Relaxed surfaces of CuLaBi10Ta4O28 (P1)

Miller indices refer to the conventional cell with roughly a = 7.8 Å, b = 10.7 Å, c = 7.5 Å, alpha = 90.5°, beta = 90.0°, gamma = 90.1°. A slab's termination, or an adsorbate's site, needn't be the most stable one. Unless it was free, the lattice is the bulk crystal's, which may come from another functional.

A (001) slab (20 Bi, 2 Cu, 2 La, 56 O and 8 Ta atoms), relaxed in r2SCAN with the first 40 atoms held:
88
Lattice="7.8504 0 0 -0.0192 10.827 0 0 0 29.5608" pbc="T T F"
O 4.027 6.942 11.87
Bi 6.042 2.611 12.026
O 0.075 4.709 11.97
Bi 5.92 8.14 12.043
O 3.935 10.106 11.962
Bi 1.899 2.603 12.141
Bi 2.141 8.159 12.082
O 3.995 3.729 12.271
O 0.035 1.236 12.399
O 0.103 9.551 12.355
O 5.344 1.239 13.531
O 1.479 6.626 13.525
O 6.427 6.587 13.536
O 2.589 1.217 13.604
Ta 0.108 5.32 13.849
Bi 4.352 5.151 13.899
Cu 0.031 10.739 13.878
Ta 3.985 10.695 13.87
O 2.663 9.2 14.122
O 1.317 3.817 14.189
O 6.313 4.038 14.159
O 5.348 9.305 14.183
O 0.004 1.117 15.43
O 0.055 9.401 15.371
O 3.959 3.7 15.529
Bi 5.906 2.397 15.681
Bi 2.117 2.48 15.706
O 0.091 5.828 15.732
Bi 1.908 7.941 15.673
Bi 6.073 8.024 15.725
O 3.965 0.39 15.764
O 3.938 6.858 15.986
O 6.774 3.773 17.213
O 1.733 4.039 17.275
O 2.395 9.404 17.287
O 5.494 9.432 17.311
Ta 0.113 5.221 17.631
Bi 3.636 5.419 17.653
La 0.213 10.655 17.651
Ta 3.955 10.665 17.655
O 4.008 0.566 8.243
O 0.021 6.001 8.209
Bi 1.826 7.663 8.348
Bi 2.192 2.268 8.419
Bi 5.802 2.271 8.384
Bi 6.108 7.618 8.42
O 3.98 6.682 8.587
O 0.077 1.506 8.723
O 4.015 3.443 8.771
O 0.059 8.803 8.784
O 6.548 3.891 9.669
O 1.565 4.012 9.66
O 2.544 9.33 9.66
O 5.436 9.339 9.732
Ta 3.972 10.569 9.942
Ta 0.028 5.187 9.952
Bi 3.666 5.263 10.105
O 1.631 6.599 10.239
La 0.064 10.654 10.208
O 2.457 1.194 10.331
O 5.527 1.203 10.32
O 6.518 6.688 10.348
O 2.507 1.059 18.123
O 5.359 1.181 18.064
O 1.739 6.442 18.068
O 6.773 6.622 18.11
O 0.138 4.505 19.535
O 3.936 9.94 19.537
O 0.025 1.087 19.739
Bi 6.023 2.575 19.657
Bi 5.892 7.894 19.692
O 7.787 9.264 19.696
O 3.85 6.507 19.848
Bi 2.066 2.409 20.125
O 4.01 3.645 20.082
Bi 2.072 7.87 20.084
Cu 6.926 10.623 20.648
O 5.655 1.004 21.134
O 6.27 6.34 21.114
Ta 0.065 4.971 21.326
Ta 4.086 10.375 21.325
O 2.93 1.021 21.449
O 1.123 6.551 21.401
Bi 4.463 5.166 21.57
O 5.866 9.468 21.571
O 6.308 3.967 21.818
O 1.336 3.732 21.85
O 3.116 8.91 21.876

A (001) slab (20 Bi, 2 Cu, 2 La, 56 O and 8 Ta atoms), relaxed in r2SCAN with the first 39 atoms held:
88
Lattice="7.8504 0 0 -0.0192 10.827 0 0 0 29.6163" pbc="T T F"
Ta 0.113 5.221 11.925
Bi 3.636 5.419 11.948
La 0.213 10.655 11.946
Ta 3.955 10.665 11.949
O 2.411 1.06 12.314
O 5.356 1.195 12.279
O 1.754 6.451 12.267
O 6.852 6.744 12.333
O 4.048 6.867 13.716
O 0.096 4.634 13.816
O 3.955 10.031 13.808
Bi 6.063 2.537 13.873
Bi 2.161 8.084 13.928
Bi 5.941 8.065 13.89
Bi 1.919 2.528 13.987
O 4.016 3.654 14.118
O 0.056 1.161 14.245
O 0.124 9.476 14.201
O 5.365 1.164 15.377
O 6.447 6.512 15.382
O 1.5 6.551 15.371
O 2.61 1.142 15.45
Bi 4.373 5.076 15.745
Ta 0.128 5.245 15.695
Ta 4.006 10.62 15.716
Cu 0.052 10.664 15.724
O 1.337 3.742 16.036
O 6.333 3.963 16.005
O 2.684 9.125 15.969
O 5.369 9.23 16.029
O 0.076 9.326 17.218
O 0.024 1.042 17.277
O 3.98 3.625 17.375
Bi 5.927 2.323 17.527
Bi 1.929 7.866 17.519
O 3.986 0.316 17.61
Bi 2.138 2.405 17.553
O 0.112 5.753 17.578
Bi 6.094 7.949 17.571
O 3.092 1.455 7.678
O 1.239 6.717 7.693
O 5.88 0.983 8.046
O 6.188 6.571 7.975
Bi 4.38 5.314 8.123
O 2.973 9.346 8.232
Ta 4.096 0.062 8.275
O 1.071 3.935 8.347
O 6.208 4.117 8.339
Ta 0.001 5.504 8.281
O 5.67 9.451 8.443
Cu 6.932 10.662 8.959
Bi 2.06 2.602 9.625
Bi 1.981 8.071 9.566
O 3.888 3.856 9.685
Bi 5.855 2.602 9.848
O 7.813 1.164 9.946
O 3.923 6.629 9.911
O 0.023 9.338 9.858
Bi 6.032 7.919 9.976
O 3.947 0.534 10.057
O 0.101 6.034 10.052
O 1.694 4.055 11.448
O 6.671 3.933 11.451
O 2.487 9.394 11.451
O 5.447 9.427 11.566
O 4.014 7.005 17.592
O 6.482 3.871 19.221
O 1.616 3.853 19.273
O 2.477 9.27 19.277
O 5.619 9.347 19.323
La 0.172 10.665 19.371
Bi 3.763 5.393 19.517
Ta 0.075 5.295 19.592
Ta 3.995 10.745 19.636
O 5.394 1.224 19.847
O 2.55 1.119 19.921
O 1.682 6.434 19.911
O 6.676 6.654 19.945
O 0.047 1.721 20.736
O 4.11 7.022 20.895
O 3.952 3.815 20.985
O 0.165 9.024 20.958
Bi 6.112 2.905 21.143
Bi 1.852 2.849 21.211
Bi 2.248 8.23 21.21
Bi 5.906 8.263 21.22
O 0.092 4.495 21.338
O 3.997 9.909 21.34

A (011) slab (20 Bi, 2 Cu, 2 La, 56 O and 8 Ta atoms), relaxed in r2SCAN with the first 37 atoms held:
88
Lattice="7.8504 0 0 -0.0399 13.2618 0 0 0 27.3099" pbc="T T F"
O 2.643 7.434 11.487
O 5.327 7.486 11.596
O 3.918 4.448 11.685
O -0.005 10.769 11.7
Bi 1.887 5.517 12.044
Ta 0.093 2.166 12.105
Bi 6.053 5.556 12.134
Ta 3.964 8.807 12.13
Bi 3.615 2.316 12.236
Cu 0.01 8.839 12.162
Bi 6.002 12.112 12.177
Bi 1.859 12.04 12.266
O 0.035 6.888 12.628
O 5.304 10.128 12.633
O 2.549 10.068 12.68
O 3.956 12.891 13.015
O 1.733 2.982 13.086
O 0.075 0.607 13.325
O 6.831 3.186 13.307
O 3.925 8.158 13.985
O 7.814 8.945 14.124
O 2.375 5.8 14.204
O 5.474 5.81 14.24
O 4.027 2.5 14.514
O 1.277 11.871 14.641
O 6.273 12.071 14.743
Bi 2.077 9.909 15.128
Bi 5.866 9.856 15.059
Ta 0.108 0.039 15.217
La 0.192 6.621 15.216
Ta 3.934 6.628 15.225
Bi 4.312 13.133 15.162
Bi 5.92 3.386 15.339
Bi 2.141 3.379 15.381
O 1.479 1.297 15.695
O 6.427 1.259 15.682
O 3.919 11.013 15.676
O 3.999 12.486 7.812
O 6.28 3.396 8.137
O 2.382 10.009 8.197
O 5.629 10.089 8.431
O 1.112 2.831 8.529
O 3.935 6.795 8.726
O 0.946 5.733 8.821
Ta 3.91 11.019 8.874
O 0.073 13.062 8.901
Bi 5.848 0.736 9.016
Bi 2.005 0.896 9.021
Bi 4.45 4.209 8.976
Ta 7.799 4.189 9.083
Bi 2.133 7.736 9.212
La 0.232 10.787 9.186
Bi 5.679 7.94 9.341
O 4.16 2.183 9.752
O 6.124 5.328 9.768
O 2.473 11.794 10.12
O 5.262 12.161 10.141
O 4.002 9.267 10.23
O 0.022 8.633 10.343
O 0.172 3.81 10.927
O 6.652 1.369 10.972
O 1.686 1.356 11.101
O 0.068 4.474 16.314
O 2.318 7.403 16.281
O 5.184 7.642 16.343
O 3.939 5.055 16.414
O 0.272 12.659 17.046
O 6.706 9.973 17.129
O 1.757 10.111 17.312
O 2.745 3.037 17.493
O 7.584 6.678 17.602
O 5.821 3.372 17.746
Cu 6.803 5.016 17.695
O 3.795 0.451 17.904
Bi 1.713 0.89 18.089
Bi 3.49 10.985 18.252
Ta 3.858 4.439 18.359
Bi 1.884 7.79 18.426
Bi 5.918 8.036 18.379
Ta -0.019 11.011 18.468
O 5.425 5.686 18.712
O 3.744 8.875 18.804
Bi 5.339 1.578 18.894
O 2.691 5.689 18.98
O 1.725 12.029 19.082
O 6.517 11.962 19.242
O 0.138 9.42 19.424
O 4.109 3.043 19.724

A (01-1) slab (20 Bi, 2 Cu, 2 La, 56 O and 8 Ta atoms), relaxed in r2SCAN with the first 37 atoms held:
88
Lattice="7.8504 0 0 0.0016 13.1388 0 0 0 27.4497" pbc="T T F"
O 3.959 8.368 11.312
O 0.122 2.471 11.575
O 6.852 12.301 11.616
O 1.754 12.024 11.731
Bi 5.94 1.138 12.131
Cu 0.05 4.32 12.139
Bi 3.636 10.996 12.063
Bi 2.16 1.175 12.152
Ta 4.004 4.279 12.157
Bi 5.906 7.389 12.185
Bi 2.117 7.472 12.159
Ta 0.113 10.82 12.158
O 1.733 9.649 12.546
O 6.774 9.396 12.648
O 4.047 0.058 12.677
O 0.004 6.198 12.716
O 2.683 3.2 13.223
O 5.367 3.321 13.212
O 3.965 5.795 13.407
O 0.096 11.427 14.043
O 0.075 4.082 14.13
O 6.446 0.725 14.245
O 1.498 0.751 14.214
O 5.356 7.729 14.761
O 2.411 7.639 14.867
O 4.016 10.798 14.853
Bi 1.927 3.061 15.216
Bi 6.093 3.159 15.21
Ta 0.128 13.007 15.229
La 0.232 6.419 15.275
Ta 3.974 6.429 15.272
Bi 6.063 9.743 15.295
Bi 1.919 9.802 15.393
Bi 4.373 12.897 15.367
O 2.414 5.186 15.695
O 5.513 5.223 15.699
O 3.957 2.355 16.094
O 0.074 7.156 7.79
O 1.482 9.699 8.037
O 6.36 9.72 8.25
O 2.546 3.193 8.278
O 4.68 0.517 8.595
O 7.665 0.033 8.714
O 5.536 3.17 8.83
O 4.008 6.406 8.815
Ta 0.072 8.669 8.782
Ta 3.867 2.138 9.109
Bi 6.003 5.328 9.106
Bi 1.913 5.72 9.119
Bi 1.767 11.628 9.071
La 0.372 2.283 9.177
Bi 4.403 8.567 9.161
Bi 6.059 11.949 9.194
O 2.273 1.072 9.753
O 3.672 10.903 9.923
O 6.324 7.78 10.026
O 1.37 7.652 10.097
O 0.085 4.629 10.226
O 0.235 10.434 10.211
O 3.996 2.633 10.98
O 2.63 5.175 11.1
O 5.396 5.161 11.129
O 0.101 8.687 16.227
O 6.316 12.169 16.186
O 1.309 11.982 16.405
O 7.835 1.363 16.533
O 3.865 7.117 17.123
O 5.317 9.717 17.24
O 2.633 9.615 17.472
O 3.992 12.468 17.541
O 7.512 6.554 17.572
O 7.296 3.805 17.805
Cu 7.309 8.343 17.959
Ta 0.412 2.162 18.241
Bi 3.769 2.132 18.264
O 1.992 0.901 18.376
Bi 2.672 5.735 18.371
Bi 2.199 11.658 18.365
O 2.054 3.384 18.497
Bi 5.955 11.422 18.463
O 4.473 4.682 18.616
Ta 4.116 8.679 18.594
O 7.576 10.034 18.564
Bi 6.432 5.414 19.008
O 5.864 7.823 19.062
O 7.244 1.488 19.51
O 4.256 10.298 19.546
O 3.145 7.479 19.65
